Relaxed structures from a DFT study of Mg on Al's site in ScAl7N8 (Cm)

They can include metastable forms and reference structures, such as a clean host or a free molecule. Learned potentials proposed many of the starting structures, and made any amorphous part.

A periodic cell (Al27MgN32Sc4, charge +1), relaxed in HSE06:
64
Lattice="-5.0116 6.3218 5.4805 5.0116 6.3218 -5.4805 -5.0257 6.3218 -5.484" pbc="T T T"
Al 0.024 11.042 -8.163
Al -2.501 9.471 -7.335
N -0.602 9.465 -7.341
Al -2.434 12.645 -7.295
N -0.537 12.644 -7.296
N -2.959 9.426 -5.454
N 1.962 9.419 -5.485
Al -4.952 9.461 -5.48
N -2.935 12.645 -5.469
Al -4.953 15.828 -5.481
N -2.96 15.863 -5.454
Sc -0.11 9.291 -5.407
Sc -5.013 12.645 -5.337
Al -2.437 11.06 -4.556
N -0.551 11.069 -4.564
Al -2.438 14.23 -4.556
Al -2.626 7.762 -4.519
Al 2.617 7.925 -4.522
N -5.544 8.018 -4.464
N -5.634 10.897 -4.546
N -5.634 14.393 -4.547
N -5.544 17.271 -4.464
N -0.71 5.446 -4.342
N -0.711 7.2 -4.342
Al -5.008 11.017 -2.803
N -3.082 11.048 -2.762
Al 0.061 11.057 -2.79
N -3.081 14.241 -2.762
Al -5.008 14.272 -2.804
N -3.089 4.746 -2.687
N 1.934 4.76 -2.722
Al -4.988 7.925 -2.682
N -3.089 7.899 -2.687
N 1.934 7.885 -2.723
Al 0.033 4.852 -2.616
Al 0.033 7.794 -2.615
N -5.598 12.645 -2.083
N -0.564 12.645 -2.069
Al -2.412 12.645 -1.956
N -0.531 3.175 -1.866
Al -7.514 9.496 -1.855
N -5.615 9.503 -1.861
N -0.533 9.47 -1.867
Al -7.489 12.645 -1.886
Al -2.473 3.152 -1.826
Al -2.512 6.323 -1.775
Al -2.475 9.493 -1.826
N -0.62 6.323 -1.737
Mg -4.669 12.645 -0.328
N -8.139 12.644 -0.092
Sc -0.185 12.645 -0.053
Al -4.986 6.323 0.021
N -3.052 6.323 0.048
N -3.051 9.548 -0.004
N -2.677 12.644 -0.047
Sc -5.123 9.676 0.073
Al -2.498 4.689 0.914
N -5.563 7.898 0.917
Al -2.498 7.957 0.914
Al -2.395 11.042 0.958
Al -7.638 11.205 0.961
N -3.068 4.724 2.725
Al -4.951 7.91 2.691
N -3.068 7.922 2.725

A periodic cell (Al27MgN32Sc4, net moment 1 μB), relaxed in HSE06:
64
Lattice="-5.0116 6.3218 5.4805 5.0116 6.3218 -5.4805 -5.0257 6.3218 -5.484" pbc="T T T"
Al 0.022 11.044 -8.194
N -0.625 9.473 -7.401
Al -2.513 9.475 -7.33
Al -2.444 12.645 -7.305
N -0.536 12.645 -7.302
Sc -0.034 9.428 -5.471
Al -4.98 9.472 -5.467
N -3.027 9.479 -5.472
N 2.032 9.46 -5.484
N -2.959 12.645 -5.482
Al -4.98 15.817 -5.466
N -3.026 15.81 -5.472
Sc -5.029 12.645 -5.44
Al -2.549 7.866 -4.528
Al 2.589 7.914 -4.537
N -5.565 8.007 -4.478
N -5.616 10.943 -4.534
Al -2.461 11.075 -4.549
N -0.576 11.131 -4.528
Al -2.461 14.214 -4.549
N -5.616 14.346 -4.534
N -5.565 17.282 -4.478
N -0.664 7.79 -4.402
Al -4.998 11.045 -2.778
Al 0.039 11.076 -2.762
Al -4.999 14.245 -2.778
N -3.092 4.734 -2.701
Al 0.038 4.766 -2.674
N 1.945 4.755 -2.724
Al -4.989 7.923 -2.714
N -3.091 7.911 -2.701
Al 0.038 7.879 -2.676
N 1.945 7.89 -2.723
N -3.077 11.047 -2.744
N -3.077 14.241 -2.744
N -5.588 12.644 -2.007
N -0.594 12.645 -1.998
N -0.617 6.323 -1.882
Al -7.524 9.492 -1.85
N -5.635 9.494 -1.921
Al -7.467 12.644 -1.858
Al -2.471 12.644 -1.878
N -0.526 3.149 -1.824
Al -2.449 3.155 -1.827
Al -2.51 6.323 -1.823
Al -2.447 9.491 -1.827
N -0.525 9.496 -1.824
Mg -4.894 12.645 -0.102
Al -4.982 6.323 0.02
N -3.033 6.323 0.023
Sc -5.045 9.539 0.009
N -2.98 9.507 -0.004
N -8.029 12.644 -0.027
N -2.812 12.644 -0.008
Sc -0.093 12.645 -0.026
Al -2.473 4.713 0.93
Al -2.472 7.933 0.93
Al -2.422 11.053 0.944
N -5.587 7.837 0.952
Al -7.563 11.102 0.953
N -5.677 11.178 1.08
N -3.076 4.74 2.737
Al -4.972 7.892 2.719
N -3.076 7.905 2.737

A periodic cell (Al27MgN32Sc4, charge -1), relaxed in HSE06:
64
Lattice="-5.0116 6.3218 5.4805 5.0116 6.3218 -5.4805 -5.0257 6.3218 -5.484" pbc="T T T"
Al 0.018 11.038 -8.2
N -0.642 9.471 -7.417
Al -2.524 9.477 -7.325
Al -2.456 12.642 -7.306
N -0.54 12.642 -7.301
Al -2.524 15.806 -7.326
Mg 0.021 6.32 -5.467
N 2.157 6.321 -5.467
Al -4.988 9.473 -5.458
N -3.049 9.486 -5.473
Sc -0.011 9.472 -5.479
N 2.062 9.472 -5.477
Sc -5.031 12.642 -5.474
N -2.966 12.641 -5.48
Al -4.988 15.812 -5.457
N -3.048 15.797 -5.473
Al -2.483 7.891 -4.529
Al 2.571 7.91 -4.533
N -5.578 7.998 -4.479
N -5.608 10.959 -4.525
Al -2.469 11.07 -4.543
N -0.588 11.153 -4.509
Al -2.469 14.213 -4.543
N -5.608 14.325 -4.525
N -5.578 17.286 -4.478
N -0.637 7.92 -4.427
Al -5.004 11.05 -2.758
Al -5.004 14.235 -2.759
N -3.092 4.726 -2.704
Al 0.019 4.744 -2.723
N 1.937 4.753 -2.72
Al -4.993 7.925 -2.72
N -3.093 7.914 -2.703
Al 0.019 7.897 -2.722
N 1.937 7.886 -2.72
N -3.082 11.046 -2.733
Al 0.025 11.075 -2.748
N -3.082 14.239 -2.733
N -5.588 12.642 -1.971
N -0.607 12.641 -1.964
N -0.621 6.32 -1.916
N -5.654 9.491 -1.937
N -0.527 3.141 -1.806
Al -2.44 3.154 -1.821
Al -2.509 6.32 -1.837
Al -2.441 9.487 -1.821
N -0.528 9.5 -1.805
Al -7.463 12.642 -1.844
Al -2.496 12.642 -1.845
Al -4.985 6.32 0.025
N -3.03 6.32 0.021
Sc -5.024 9.49 0.001
N -2.95 9.49 0.004
N -7.992 12.642 -0.006
Sc -0.053 12.642 -0.007
Al -2.462 4.718 0.942
Al -2.463 7.923 0.941
Al -2.441 11.052 0.947
N -5.599 7.809 0.972
Al -7.494 11.071 0.951
N -5.648 11.043 1.053
N -3.086 4.743 2.745
Al -4.987 7.886 2.733
N -3.086 7.897 2.745

A periodic cell (Al27MgN32Sc4, net moment 1 μB), relaxed in HSE06:
64
Lattice="-5.0116 6.3218 5.4805 5.0116 6.3218 -5.4805 -5.0257 6.3218 -5.484" pbc="T T T"
Al 0.007 11.035 -8.188
N -0.634 9.464 -7.404
Al -2.514 9.466 -7.326
Al -2.447 12.646 -7.304
N -0.538 12.643 -7.301
N 2.193 6.315 -5.476
Al -4.978 9.468 -5.456
N -3.036 9.479 -5.474
Sc -0.028 9.455 -5.466
N 2.044 9.46 -5.48
Sc -5.034 12.648 -5.453
N -2.964 12.646 -5.481
Al -4.982 15.81 -5.463
N -3.02 15.808 -5.47
Al -2.503 7.874 -4.528
Al 2.583 7.913 -4.531
N -5.572 8.005 -4.474
N -5.612 10.95 -4.534
Al -2.466 11.072 -4.548
N -0.584 11.154 -4.516
Al -2.466 14.209 -4.543
N -5.619 14.338 -4.532
N -5.562 17.281 -4.479
N -0.641 7.84 -4.424
Al -4.994 11.046 -2.777
Al 0.033 11.074 -2.755
Al -5.005 14.237 -2.771
N -3.107 4.725 -2.685
N 1.942 4.749 -2.72
Al -4.984 7.919 -2.717
N -3.087 7.911 -2.703
Al 0.023 7.886 -2.709
N 1.939 7.886 -2.72
N -3.078 11.044 -2.741
N -3.081 14.231 -2.739
Al 0.048 4.748 -2.637
N -5.585 12.634 -1.992
N -0.597 12.645 -1.988
N -0.625 6.315 -1.904
Al -7.529 9.483 -1.855
N -5.634 9.489 -1.92
Al -7.463 12.638 -1.855
Al -2.476 12.637 -1.865
Al -2.455 3.145 -1.819
N -0.531 3.139 -1.819
Al -2.519 6.321 -1.828
Al -2.446 9.488 -1.825
N -0.525 9.496 -1.809
Mg -4.908 12.673 -0.073
Al -4.981 6.328 0.021
N -3.03 6.32 0.023
Sc -5.049 9.538 -0.003
N -2.989 9.506 0.001
N -8.012 12.638 -0.017
Sc -0.086 12.65 -0.021
Al -2.47 4.71 0.934
Al -2.477 7.929 0.934
Al -2.42 11.048 0.949
N -5.587 7.847 0.952
Al -7.61 11.09 0.97
N -5.702 11.162 1.114
N -3.079 4.736 2.742
Al -4.974 7.885 2.723
N -3.081 7.895 2.741

A periodic cell (Al27MgN32Sc4, charge +1), relaxed in DD-RSH-CAM:
64
Lattice="-5.0116 6.3218 5.4805 5.0116 6.3218 -5.4805 -5.0257 6.3218 -5.484" pbc="T T T"
Al 0.029 11.043 -8.168
N -0.605 9.467 -7.352
Al -2.502 9.47 -7.334
Al -2.431 12.644 -7.292
N -0.537 12.645 -7.3
N -2.962 9.429 -5.453
N 1.964 9.424 -5.485
Al -4.958 9.463 -5.474
N -2.934 12.645 -5.467
Al -4.958 15.827 -5.474
N -2.962 15.86 -5.454
Sc -0.11 9.303 -5.415
Sc -5.012 12.645 -5.338
Al -2.438 11.06 -4.553
N -0.555 11.077 -4.56
Al -2.438 14.229 -4.553
Al -2.622 7.763 -4.523
Al 2.615 7.927 -4.526
N -5.548 8.019 -4.463
N -5.634 10.9 -4.543
N -5.633 14.39 -4.543
N -5.548 17.27 -4.463
N -0.712 5.444 -4.338
N -0.712 7.201 -4.338
Al -5.008 11.02 -2.802
N -3.081 11.048 -2.759
Al 0.06 11.059 -2.789
N -3.081 14.241 -2.759
Al -5.008 14.27 -2.802
N -3.085 4.747 -2.691
N 1.938 4.76 -2.723
Al -4.982 7.924 -2.688
N -3.085 7.898 -2.691
N 1.938 7.885 -2.723
Al 0.037 4.857 -2.617
Al 0.037 7.788 -2.617
N -5.6 12.645 -2.078
N -0.569 12.645 -2.07
Al -2.414 12.645 -1.952
N -0.53 3.179 -1.867
Al -7.513 9.498 -1.854
N -5.616 9.501 -1.872
N -0.529 9.466 -1.867
Al -7.49 12.645 -1.883
Al -2.47 3.153 -1.827
Al -2.511 6.323 -1.776
Al -2.469 9.492 -1.827
N -0.62 6.323 -1.738
Mg -4.676 12.645 -0.321
N -8.142 12.645 -0.088
Sc -0.19 12.645 -0.054
Al -4.984 6.323 0.018
N -3.051 6.323 0.046
N -3.048 9.543 -0.005
N -2.682 12.645 -0.044
Sc -5.122 9.664 0.065
Al -2.496 4.692 0.918
N -5.566 7.891 0.92
Al -2.496 7.954 0.918
Al -2.396 11.04 0.954
Al -7.634 11.204 0.957
N -3.07 4.723 2.726
Al -4.952 7.909 2.692
N -3.07 7.922 2.726

A periodic cell (Al27MgN32Sc4, net moment 1 μB), relaxed in DD-RSH-CAM:
64
Lattice="-5.0116 6.3218 5.4805 5.0116 6.3218 -5.4805 -5.0257 6.3218 -5.484" pbc="T T T"
Al 0.02 11.041 -8.195
N -0.627 9.472 -7.402
Al -2.513 9.474 -7.329
Al -2.442 12.645 -7.304
N -0.536 12.645 -7.302
Sc -0.031 9.432 -5.471
Al -4.983 9.473 -5.464
N -3.029 9.478 -5.471
N 2.035 9.461 -5.485
N -2.957 12.645 -5.481
Al -4.982 15.816 -5.464
N -3.026 15.811 -5.47
Sc -5.028 12.645 -5.44
Al -2.545 7.865 -4.528
Al 2.59 7.915 -4.537
N -5.568 8.008 -4.478
N -5.615 10.943 -4.533
Al -2.46 11.074 -4.548
N -0.577 11.132 -4.526
Al -2.46 14.214 -4.548
N -5.615 14.346 -4.532
N -5.566 17.281 -4.477
N -0.663 7.79 -4.403
Al -5 11.044 -2.78
Al 0.039 11.077 -2.762
Al -5 14.245 -2.778
N -3.094 4.735 -2.701
Al 0.038 4.769 -2.67
N 1.944 4.754 -2.724
Al -4.99 7.925 -2.717
N -3.093 7.911 -2.702
Al 0.036 7.877 -2.679
N 1.944 7.89 -2.723
N -3.078 11.047 -2.744
N -3.078 14.241 -2.744
N -5.589 12.643 -2.01
N -0.593 12.645 -1.999
N -0.618 6.323 -1.881
Al -7.525 9.492 -1.85
N -5.637 9.494 -1.922
Al -7.466 12.644 -1.858
Al -2.469 12.644 -1.879
N -0.526 3.149 -1.825
Al -2.447 3.155 -1.827
Al -2.51 6.324 -1.825
Al -2.444 9.49 -1.829
N -0.523 9.495 -1.823
Mg -4.893 12.648 -0.106
Al -4.983 6.323 0.023
N -3.034 6.323 0.022
Sc -5.041 9.536 0.005
N -2.978 9.507 -0.005
N -8.031 12.645 -0.026
N -2.809 12.643 -0.008
Sc -0.093 12.645 -0.026
Al -2.47 4.712 0.93
Al -2.47 7.933 0.931
Al -2.42 11.052 0.944
N -5.587 7.839 0.953
Al -7.568 11.104 0.954
N -5.681 11.179 1.084
N -3.077 4.74 2.737
Al -4.972 7.89 2.718
N -3.078 7.905 2.736

A periodic cell (Al27MgN32Sc4, charge -1), relaxed in DD-RSH-CAM:
64
Lattice="-5.0116 6.3218 5.4805 5.0116 6.3218 -5.4805 -5.0257 6.3218 -5.484" pbc="T T T"
Al 0.017 11.036 -8.201
N -0.643 9.471 -7.418
Al -2.524 9.478 -7.326
Al -2.455 12.642 -7.306
N -0.54 12.642 -7.301
Al -2.524 15.806 -7.327
Mg 0.02 6.32 -5.465
N 2.157 6.321 -5.467
Al -4.99 9.473 -5.455
N -3.049 9.486 -5.473
Sc -0.011 9.472 -5.479
N 2.063 9.472 -5.476
Sc -5.03 12.642 -5.474
N -2.964 12.641 -5.48
Al -4.989 15.812 -5.455
N -3.048 15.797 -5.473
Al -2.481 7.89 -4.528
Al 2.573 7.911 -4.533
N -5.578 7.999 -4.478
N -5.608 10.959 -4.524
Al -2.467 11.071 -4.542
N -0.588 11.153 -4.509
Al -2.467 14.212 -4.543
N -5.609 14.326 -4.525
N -5.578 17.285 -4.478
N -0.637 7.92 -4.426
Al -5.005 11.048 -2.759
Al -5.005 14.236 -2.76
N -3.093 4.726 -2.704
Al 0.018 4.745 -2.724
N 1.936 4.753 -2.721
Al -4.994 7.926 -2.721
N -3.094 7.914 -2.704
Al 0.018 7.895 -2.723
N 1.936 7.886 -2.721
N -3.083 11.047 -2.733
Al 0.024 11.077 -2.749
N -3.083 14.238 -2.734
N -5.589 12.642 -1.971
N -0.608 12.641 -1.964
N -0.622 6.32 -1.916
N -5.655 9.491 -1.938
N -0.527 3.141 -1.806
Al -2.44 3.154 -1.821
Al -2.509 6.32 -1.838
Al -2.44 9.487 -1.821
N -0.528 9.5 -1.805
Al -7.463 12.642 -1.844
Al -2.496 12.642 -1.846
Al -4.987 6.32 0.028
N -3.03 6.32 0.021
Sc -5.023 9.49 0.001
N -2.95 9.49 0.004
N -7.991 12.642 -0.006
Sc -0.052 12.642 -0.007
Al -2.46 4.717 0.942
Al -2.461 7.924 0.941
Al -2.439 11.051 0.947
N -5.599 7.808 0.972
Al -7.492 11.072 0.952
N -5.648 11.044 1.053
N -3.087 4.743 2.745
Al -4.988 7.885 2.732
N -3.087 7.897 2.745

A periodic cell (Al27MgN32Sc4, net moment 1 μB), relaxed in DD-RSH-CAM:
64
Lattice="-5.0116 6.3218 5.4805 5.0116 6.3218 -5.4805 -5.0257 6.3218 -5.484" pbc="T T T"
Al 0.006 11.034 -8.186
N -0.635 9.464 -7.407
Al -2.512 9.466 -7.322
Al -2.447 12.649 -7.302
N -0.54 12.645 -7.3
Al -2.521 15.805 -7.334
N -3.037 9.481 -5.471
Sc -0.023 9.46 -5.466
N 2.05 9.465 -5.48
Sc -5.036 12.649 -5.458
N -2.967 12.647 -5.481
Al -4.991 15.806 -5.466
N -3.028 15.802 -5.468
Al -4.979 9.469 -5.449
Al -2.488 7.876 -4.527
Al 2.581 7.915 -4.533
N -5.576 8.004 -4.476
N -5.61 10.952 -4.532
Al -2.465 11.075 -4.547
N -0.586 11.155 -4.512
Al -2.462 14.207 -4.542
N -5.618 14.337 -4.528
N -5.56 17.278 -4.477
N -0.635 7.854 -4.43
Al -4.998 11.046 -2.776
Al 0.032 11.078 -2.753
Al -5.006 14.237 -2.769
N -3.11 4.724 -2.692
N 1.943 4.749 -2.722
Al -4.984 7.918 -2.724
N -3.088 7.909 -2.703
Al 0.022 7.886 -2.722
N 1.94 7.886 -2.721
N -3.08 11.044 -2.74
N -3.081 14.237 -2.74
Al 0.052 4.744 -2.627
N -5.588 12.634 -1.992
N -0.599 12.647 -1.985
N -0.624 6.312 -1.912
N -5.637 9.487 -1.924
Al -7.464 12.633 -1.852
Al -2.476 12.639 -1.869
Al -2.451 3.148 -1.818
N -0.528 3.138 -1.816
Al -2.518 6.317 -1.83
Al -2.444 9.487 -1.828
N -0.526 9.495 -1.814
Mg -4.911 12.686 -0.072
Al -4.985 6.325 0.025
N -3.033 6.324 0.021
Sc -5.041 9.534 -0.012
N -2.986 9.502 0.002
N -8.01 12.636 -0.01
N -2.816 12.635 0.002
Sc -0.084 12.65 -0.018
Al -2.465 4.714 0.934
Al -2.473 7.927 0.94
Al -2.416 11.047 0.947
N -5.584 7.851 0.951
Al -7.623 11.082 0.965
N -5.71 11.147 1.122
N -3.081 4.734 2.74
Al -4.973 7.883 2.722
N -3.081 7.896 2.745
